Relaxed structures from a DFT study of gaseous BMe(NH3); name: ammine(methyl)boron

They can include metastable forms and fragments. An ion may have rearranged or come apart. Learned potentials proposed many of the starting structures.

The neutral form of BMe(NH3) (1 B, 1 C, 6 H and 1 N atoms, singlet), relaxed in ωB97X-D3(BJ):
9
pbc="F F F"
B -1.035 -0.194 -0.187
C -0.056 0.662 -1.088
H 0.388 1.483 -0.498
H 0.784 0.028 -1.424
H -0.526 1.094 -1.972
N -0.008 -0.671 1.073
H 0.981 -0.39 1.057
H -0.45 -0.327 1.922
H -0.079 -1.685 1.116

The cation of BMe(NH3) (1 B, 1 C, 6 H and 1 N atoms, charge +1, doublet), relaxed in ωB97X-D3(BJ):
9
pbc="F F F"
B -0.675 -0.336 -0.187
C -0.118 0.702 -1.15
H 0.391 1.535 -0.65
H 0.646 0.174 -1.748
H -0.858 1.084 -1.853
N 0.044 -0.721 1.144
H 1.013 -0.389 1.213
H -0.477 -0.316 1.932
H 0.034 -1.734 1.298
